Relaxed crystal structures

Pd2ZnAl (P4/mmm), relaxed in r2SCAN:
{"group": "P4/mmm", "cell": {"a": 4.301, "c": 3.041}, "sites": [["Pd", "2e", 0, 0.5, 0.5], ["Zn", "1a", 0, 0, 0], ["Al", "1c", 0.5, 0.5, 0]]}

Pt2CdZn (P4/mmm), relaxed in r2SCAN:
{"group": "P4/mmm", "cell": {"a": 4.107, "c": 3.713}, "sites": [["Pt", "2e", 0, 0.5, 0.5], ["Zn", "1a", 0, 0, 0], ["Cd", "1c", 0.5, 0.5, 0]]}

Pt2CdZn (Pmmm), relaxed in r2SCAN:
{"group": "Pmmm", "cell": {"a": 5.975, "b": 2.917, "c": 3.593}, "sites": [["Pt", "2l", 0.2309, 0.5, 0.5], ["Zn", "1a", 0, 0, 0], ["Cd", "1b", 0.5, 0, 0]]}

Pt2HgZn (Pmmm), relaxed in r2SCAN:
{"group": "Pmmm", "cell": {"a": 6.07, "b": 2.914, "c": 3.617}, "sites": [["Pt", "2l", 0.2258, 0.5, 0.5], ["Zn", "1a", 0, 0, 0], ["Hg", "1b", 0.5, 0, 0]]}

Pd2CdZn (P4/mmm), relaxed in r2SCAN:
{"group": "P4/mmm", "cell": {"a": 4.173, "c": 3.561}, "sites": [["Pd", "2e", 0, 0.5, 0.5], ["Zn", "1a", 0, 0, 0], ["Cd", "1c", 0.5, 0.5, 0]]}

Pd2CdZn (P4/mmm), relaxed in r2SCAN:
{"group": "P4/mmm", "cell": {"a": 2.954, "c": 7.051}, "sites": [["Pd", "2g", 0, 0, 0.2769], ["Cd", "1c", 0.5, 0.5, 0], ["Zn", "1d", 0.5, 0.5, 0.5]]}

Pd2CdZn (I4/mmm), relaxed in r2SCAN:
{"group": "I4/mmm", "cell": {"a": 4.169, "c": 7.131}, "sites": [["Pd", "4d", 0, 0.5, 0.25], ["Zn", "2a", 0, 0, 0], ["Cd", "2b", 0, 0, 0.5]]}

Pd2HgZn (I4/mmm), relaxed in PBE:
{"group": "I4/mmm", "cell": {"a": 4.191, "c": 7.436}, "sites": [["Pd", "4d", 0, 0.5, 0.25], ["Zn", "2a", 0, 0, 0], ["Hg", "2b", 0, 0, 0.5]]}

Pd2HgZn (I4/mmm), relaxed in r2SCAN:
{"group": "I4/mmm", "cell": {"a": 4.148, "c": 7.352}, "sites": [["Pd", "4d", 0, 0.5, 0.25], ["Zn", "2a", 0, 0, 0], ["Hg", "2b", 0, 0, 0.5]]}

Pd2HgZn (P4/mmm), relaxed in r2SCAN:
{"group": "P4/mmm", "cell": {"a": 2.958, "c": 7.181}, "sites": [["Pd", "2g", 0, 0, 0.2824], ["Hg", "1c", 0.5, 0.5, 0], ["Zn", "1d", 0.5, 0.5, 0.5]]}

Pd2CdZn (Cmmm), relaxed in r2SCAN:
{"group": "Cmmm", "cell": {"a": 5.901, "b": 7.089, "c": 2.968}, "sites": [["Pd", "4f", 0.25, 0.25, 0.5], ["Zn", "2a", 0, 0, 0], ["Cd", "2b", 0.5, 0, 0]]}

Pd2HgZn (P4/mmm), relaxed in PBEsol:
{"group": "P4/mmm", "cell": {"a": 2.934, "c": 7.119}, "sites": [["Pd", "2g", 0, 0, 0.2801], ["Hg", "1c", 0.5, 0.5, 0], ["Zn", "1d", 0.5, 0.5, 0.5]]}

Pt2CuZn (P4/mmm), relaxed in PBEsol:
{"group": "P4/mmm", "cell": {"a": 3.937, "c": 3.509}, "sites": [["Pt", "2e", 0, 0.5, 0.5], ["Zn", "1a", 0, 0, 0], ["Cu", "1c", 0.5, 0.5, 0]]}

LiPt2Zn (P4/mmm), relaxed in PBEsol:
{"group": "P4/mmm", "cell": {"a": 2.983, "c": 5.885}, "sites": [["Pt", "2h", 0.5, 0.5, 0.2572], ["Zn", "1a", 0, 0, 0], ["Li", "1b", 0, 0, 0.5]]}

Pd2BeZn (P4/mmm), relaxed in PBEsol:
{"group": "P4/mmm", "cell": {"a": 2.773, "c": 6.424}, "sites": [["Pd", "2h", 0.5, 0.5, 0.2795], ["Zn", "1a", 0, 0, 0], ["Be", "1b", 0, 0, 0.5]]}
